Relaxed point defects in ScVO4 (I41/amd)

Each is one defect in a periodic cell, named by the atoms that it adds and removes. Nearby atoms may have rearranged, and its site needn't be the most stable one. Unless it was free, the lattice is the bulk crystal's, which may come from another functional.

Mg in place of one Sc atom (MgO48Sc11V12, charge +1), loosely relaxed in r2SCAN:
72
Lattice="6.7808 -6.7808 0 3.3904 -3.3904 9.1748 -3.3904 -10.1712 3.0583" pbc="T T T"
V 3.358 -5.08 0.759
Sc 0.094 -1.602 0.793
O 0.066 -3.766 1.063
O 3.914 -10.681 1.905
O 3.29 -6.375 1.886
O 3.319 -3.771 1.857
V -0.2 -4.982 2.182
Sc 3.397 -8.417 2.369
O -1.311 -8.467 2.693
O 1.295 -1.71 2.714
O 4.822 -11.424 2.804
O 5.474 -8.453 2.78
O 1.296 -8.416 2.759
O -1.253 -11.865 3.406
O 1.372 -11.853 3.41
O 0.953 -5.017 3.416
V -0.032 -8.428 3.827
Sc 3.323 -5.055 3.768
V 6.792 -8.493 3.857
O 3.395 -13.901 4.219
Mg 3.232 -11.843 4.158
O 3.314 -9.75 4.186
O 3.387 -7.134 4.25
O 3.396 -16.519 4.269
O -0.02 -9.74 4.935
O 6.827 -7.177 4.942
O -0.081 -7.102 4.913
O 6.747 -9.807 4.961
V 3.363 -15.179 5.346
V 3.381 -8.479 5.312
Sc -0.003 -11.844 5.377
Sc 6.851 -11.849 5.568
O 4.732 -11.859 5.735
O 2.14 -5.049 5.707
O 4.76 -5.06 5.788
O 2.072 -11.822 5.945
O 2.024 -15.212 6.408
O 2.072 -8.506 6.405
O 4.699 -8.545 6.415
O 4.663 -15.224 6.476
Sc -0.022 -8.501 6.832
V 3.44 -5.093 6.848
V 3.471 -11.873 6.92
Sc 6.789 -8.489 6.891
O -0.032 -13.175 7.268
O -0.098 -10.557 7.346
O 6.902 -13.194 7.361
O 6.776 -10.596 7.405
O 3.412 -6.458 7.835
O 3.497 -13.197 7.988
O 3.449 -3.843 8.035
O 3.547 -10.6 8.065
Sc 3.436 -8.507 8.286
Sc 3.42 -15.266 8.42
V -0.004 -11.903 8.413
V 6.847 -11.914 8.502
O 1.35 -8.653 8.755
O 5.47 -8.474 8.806
O 5.523 -15.146 8.87
O 8.081 -8.5 8.878
O 1.36 -11.961 9.432
O 5.478 -18.819 9.521
O 8.177 -11.854 9.545
O 5.577 -12.046 9.652
V 6.858 -15.405 9.863
Sc 3.414 -11.901 9.962
O 3.453 -16.579 10.384
O 3.444 -13.955 10.395
O 3.303 -9.758 10.42
O 6.713 -16.785 10.759
Sc 6.767 -18.738 11.494
V 3.462 -15.268 11.492

Mg in place of one Sc atom (MgO128Sc31V32, charge -1), loosely relaxed in r2SCAN:
192
Lattice="-13.5616 0 0 0 -13.5616 0 -6.7808 -6.7808 12.2331" pbc="T T T"
O -11.503 -8.476 0.346
O -8.871 -8.476 0.333
O -4.688 -8.477 0.332
O -2.056 -8.479 0.348
O -11.479 -1.694 0.329
O -8.856 -1.694 0.327
O -4.703 -1.696 0.329
O -2.08 -1.697 0.327
V -10.17 -11.868 0.764
V -3.396 -11.87 0.765
Mg -13.559 -8.478 0.783
Sc -6.78 -8.476 0.765
V -10.168 -5.082 0.764
V -3.393 -5.084 0.764
Sc -13.561 -1.696 0.762
Sc -6.78 -1.695 0.765
O -13.564 -13.169 1.197
O -6.784 -13.179 1.2
O -6.784 -10.556 1.201
O -13.564 -10.538 1.179
O -13.562 -6.413 1.176
O -6.781 -6.395 1.2
O -13.562 -3.783 1.199
O -6.782 -3.771 1.201
O -10.169 -13.181 1.857
O -3.393 -13.184 1.857
O -10.166 -10.561 1.863
O -3.397 -10.563 1.864
O -10.164 -6.391 1.861
O -3.395 -6.392 1.861
O -10.167 -3.77 1.858
O -3.391 -3.771 1.858
V -6.782 -11.868 2.297
V -13.562 -11.837 2.273
Sc -10.196 -8.476 2.285
Sc -3.367 -8.477 2.285
V -13.56 -5.117 2.272
V -6.78 -5.084 2.296
Sc -10.173 -1.694 2.293
Sc -3.39 -1.696 2.293
O -8.094 -8.475 2.728
O -5.469 -8.475 2.724
O -14.874 -1.695 2.725
O -12.25 -1.694 2.723
O -8.093 -1.694 2.729
O -5.47 -1.694 2.727
O -14.911 -8.477 2.813
O -12.217 -8.476 2.806
O -8.094 -11.87 3.39
O -5.469 -11.871 3.388
O -14.874 -11.847 3.383
O -12.249 -11.847 3.381
O -14.872 -5.108 3.382
O -12.247 -5.107 3.381
O -8.092 -5.082 3.389
O -5.467 -5.082 3.387
V -13.561 -15.257 3.819
V -6.781 -15.256 3.824
Sc -10.182 -11.863 3.82
Sc -3.382 -11.863 3.82
V -13.561 -8.477 3.84
V -6.78 -8.476 3.816
Sc -10.18 -5.088 3.82
Sc -3.379 -5.089 3.82
O -10.178 -13.944 4.255
O -3.386 -13.944 4.255
O -10.152 -9.793 4.268
O -3.414 -9.794 4.268
O -10.151 -7.158 4.268
O -3.413 -7.158 4.269
O -10.177 -3.006 4.254
O -3.385 -3.007 4.254
O -13.561 -13.946 4.913
O -6.78 -13.943 4.915
O -6.779 -9.789 4.913
O -6.779 -7.163 4.914
O -13.56 -3.008 4.912
O -6.78 -3.009 4.914
O -13.558 -9.789 4.95
O -13.56 -7.166 4.951
Sc -13.563 -11.857 5.338
Sc -13.562 -5.097 5.337
V -10.177 -15.256 5.351
V -3.384 -15.257 5.35
Sc -6.782 -11.863 5.355
V -10.166 -8.476 5.352
V -3.395 -8.476 5.352
Sc -6.781 -5.088 5.355
O -15.639 -11.869 5.786
O -11.486 -11.869 5.787
O -8.862 -11.87 5.787
O -4.703 -11.87 5.788
O -15.639 -5.082 5.784
O -11.486 -5.082 5.787
O -8.861 -5.081 5.786
O -4.702 -5.081 5.788
O -15.635 -15.257 6.447
O -11.485 -15.257 6.45
O -8.857 -15.257 6.431
O -4.702 -15.257 6.431
O -15.646 -8.477 6.452
O -11.475 -8.476 6.454
O -8.856 -8.476 6.451
O -4.704 -8.476 6.453
Sc -13.561 -15.257 6.881
Sc -6.78 -15.256 6.887
V -16.951 -11.868 6.881
V -10.174 -11.868 6.881
Sc -13.561 -8.476 6.876
Sc -6.78 -8.475 6.881
V -16.95 -5.083 6.88
V -10.173 -5.084 6.88
O -13.563 -17.332 7.313
O -6.782 -17.342 7.309
O -13.563 -13.181 7.313
O -6.782 -13.169 7.308
O -13.563 -10.553 7.331
O -6.783 -10.551 7.31
O -13.563 -6.398 7.329
O -6.782 -6.399 7.309
O -16.947 -17.334 7.975
O -10.174 -17.334 7.975
O -16.947 -13.18 7.974
O -10.174 -13.181 7.975
O -16.947 -10.555 7.974
O -10.176 -10.555 7.974
O -16.946 -6.397 7.972
O -10.175 -6.398 7.973
Sc -16.963 -15.257 8.424
Sc -10.16 -15.257 8.425
V -13.562 -11.872 8.411
V -6.781 -11.861 8.409
Sc -16.956 -8.476 8.408
Sc -10.169 -8.476 8.408
V -13.562 -5.08 8.411
V -6.781 -5.09 8.41
O -14.873 -15.256 8.85
O -12.25 -15.256 8.848
O -8.092 -15.256 8.811
O -5.47 -15.257 8.808
O -14.876 -8.475 8.849
O -12.249 -8.475 8.847
O -8.095 -8.476 8.849
O -5.469 -8.475 8.848
O -8.099 -18.672 9.494
O -5.462 -18.671 9.491
O -14.873 -18.642 9.507
O -12.25 -18.642 9.506
O -14.873 -11.872 9.508
O -12.249 -11.873 9.506
O -8.099 -11.843 9.493
O -5.461 -11.842 9.491
Sc -16.955 -18.636 9.941
Sc -10.168 -18.638 9.942
V -13.561 -15.257 9.942
V -6.78 -15.257 9.922
Sc -16.955 -11.875 9.941
Sc -10.167 -11.877 9.942
V -13.562 -8.476 9.938
V -6.781 -8.476 9.946
O -16.973 -16.568 10.378
O -10.151 -16.57 10.378
O -16.972 -13.944 10.38
O -10.15 -13.945 10.381
O -16.948 -9.787 10.372
O -10.177 -9.789 10.372
O -16.949 -7.162 10.373
O -10.177 -7.164 10.374
O -6.78 -16.61 10.944
O -6.779 -13.905 10.945
O -13.561 -16.569 11.038
O -13.56 -13.946 11.039
O -13.561 -9.788 11.033
O -6.78 -9.789 11.036
O -13.561 -7.165 11.035
O -6.78 -7.164 11.037
Sc -13.564 -18.646 11.468
Sc -6.783 -18.622 11.477
V -16.983 -15.257 11.489
V -10.137 -15.259 11.489
Sc -13.562 -11.867 11.468
Sc -6.781 -11.893 11.477
V -16.949 -8.475 11.465
V -10.173 -8.477 11.465
O -18.259 -18.653 11.9
O -8.87 -18.655 11.899
O -15.639 -18.648 11.903
O -11.49 -18.65 11.905
O -18.257 -11.858 11.9
O -15.636 -11.863 11.903
O -11.488 -11.865 11.905
O -8.868 -11.859 11.898
